Relaxed structures from a DFT study of an adlayer of CoCp on Co(0001)

They can include metastable forms and reference structures, such as a clean host or a free molecule. Learned potentials proposed many of the starting structures, and made any amorphous part.

A slab (C35Co107H35, net moment 174.8 μB), relaxed in rev-vdW-DF2 with the first 50 atoms held:
177
Lattice="12.3913 0 0 -6.1956 10.7311 0 0 0 25" pbc="T T F"
Co 0 1.431 6
Co 2.478 1.431 6
Co 4.956 1.431 6
Co 7.435 1.431 6
Co 9.913 1.431 6
Co -1.239 3.577 6
Co 1.239 3.577 6
Co 3.717 3.577 6
Co 6.196 3.577 6
Co 8.674 3.577 6
Co -2.478 5.723 6
Co 0 5.723 6
Co 2.478 5.723 6
Co 4.957 5.723 6
Co 7.435 5.723 6
Co -3.717 7.87 6
Co -1.239 7.87 6
Co 1.239 7.87 6
Co 3.717 7.87 6
Co 6.196 7.87 6
Co -4.957 10.016 6
Co -2.478 10.016 6
Co 0 10.016 6
Co 2.478 10.016 6
Co 4.957 10.016 6
Co 1.239 0.715 8.001
Co 3.717 0.715 8.001
Co 6.196 0.715 8.001
Co 8.674 0.715 8.001
Co 11.152 0.715 8.001
Co 0 2.862 8.001
Co 2.478 2.862 8.001
Co 4.957 2.862 8.001
Co 7.435 2.862 8.001
Co 9.913 2.862 8.001
Co -1.239 5.008 8.001
Co 1.239 5.008 8.001
Co 3.717 5.008 8.001
Co 6.196 5.008 8.001
Co 8.674 5.008 8.001
Co -2.478 7.154 8.001
Co 0 7.154 8.001
Co 2.478 7.154 8.001
Co 4.957 7.154 8.001
Co 7.435 7.154 8.001
Co -3.717 9.3 8.001
Co -1.239 9.3 8.001
Co 1.239 9.3 8.001
Co 3.717 9.3 8.001
Co 6.196 9.3 8.001
Co 1.231 3.586 9.948
Co 0.007 1.413 9.983
Co 2.486 1.412 10.008
Co 4.964 1.408 10.035
Co 9.912 1.427 10.047
Co -1.251 3.591 10.002
Co 3.693 3.586 10.007
Co 6.209 3.571 10.048
Co -0.005 5.749 10.037
Co 4.946 5.692 10.035
Co 7.444 5.715 10.05
Co -1.247 7.889 10.004
Co 3.689 7.884 10.037
Co 6.189 7.861 10.013
Co -4.952 9.99 10.034
Co -2.494 10.017 10.031
Co 0.017 10.03 10.018
Co 7.44 1.446 10.072
Co 8.669 3.593 10.058
Co -2.47 5.718 10.057
Co 2.504 5.75 10.075
Co -3.719 7.865 10.063
Co 1.244 7.872 10.076
Co 2.491 10.028 10.069
Co 4.943 10.014 10.052
Co 1.24 0.681 11.947
Co 2.397 2.839 11.898
Co 4.928 2.848 11.92
Co -0.026 2.874 11.864
Co 1.251 4.983 11.916
Co 4.904 7.125 11.892
Co 3.733 0.75 12.024
Co 11.197 0.752 11.995
Co 9.938 2.869 11.952
Co -1.196 4.981 12.038
Co 6.206 5.005 11.993
Co -2.44 7.152 12.013
Co -0.049 7.248 12.03
Co 7.42 7.157 12.002
Co 6.19 9.286 11.951
Co -1.225 9.386 11.958
Co 1.232 9.354 11.986
Co 8.702 0.707 12.057
Co 6.221 0.755 12.057
Co 7.449 2.882 12.076
Co 3.705 4.899 12.128
Co 8.726 5.067 12.055
Co -3.688 9.248 12.052
Co 3.714 9.319 12.089
Co 2.418 7.208 12.178
H 0.941 0.559 13.552
C 1.835 1.358 13.711
C 4.61 5.964 13.669
C 3.933 7.281 13.743
H 8.704 2.913 13.843
Co 0.778 6.072 13.811
Co 10.251 0.167 13.957
Co 5.878 2.523 13.96
Co 3.537 2.953 13.997
H 0.62 3.21 14.031
H 5.665 5.856 13.967
Co -3.697 7.393 14.007
Co -1.456 8.375 13.964
Co -1.64 6.022 14.112
H 4.448 8.197 14.055
C 3.658 4.966 14.237
H 6.374 8.086 14.339
H -2.745 10.663 14.307
C 1.448 2.59 14.372
C 2.64 7.078 14.419
C 2.978 0.894 14.486
C 7.811 2.791 14.473
H -0.981 10.57 14.679
H 7.725 0.571 14.778
C 2.515 5.708 14.812
H 7.207 4.91 14.882
C 7.352 1.55 15.038
H 4.229 4.289 14.956
H 2.223 7.901 14.99
H 1.193 9.268 14.976
C 7.082 3.855 15.096
H -5.8 10.352 15.149
H 9.96 3.497 15.231
C 6.921 7.738 15.218
H -0.54 2.142 15.386
C -0.912 9.777 15.433
C 5.589 10.642 15.43
H 0.176 4.022 15.536
C -2.013 4.449 15.515
H -4.011 9.433 15.484
C 11.296 1.239 15.578
C 3.147 1.715 15.638
C 2.175 2.742 15.582
C -0.622 4.738 15.614
C 0.402 9.268 15.72
H 2.123 5.422 15.793
C -2.729 5.615 15.912
C -4.467 8.528 15.879
C 4.558 9.751 15.851
C 6.381 1.855 16.015
C 6.195 3.268 16.033
C -0.472 6.086 16.048
H 4.654 8.676 15.959
C 9.988 1.164 16.113
H 8.593 5.7 16.079
H 5.56 6.149 16.062
C -1.773 6.627 16.224
C 6.377 6.852 16.21
H 2.033 3.5 16.348
H 0.439 6.604 16.326
C 3.455 10.533 16.263
H 3.846 1.547 16.448
H 9.361 1.998 16.404
H 5.871 1.127 16.64
H -1.989 7.611 16.616
H 5.507 3.808 16.682
C -1.598 9.836 16.713
H 2.512 10.166 16.652
H -2.614 10.174 16.884
C 0.492 8.974 17.075
C -4.4 8.105 17.222
C 7.034 7.083 17.419
H 1.35 8.552 17.6
C -0.75 9.336 17.688
H -3.728 8.495 17.984
H 6.855 6.554 18.354
H -0.994 9.207 18.742
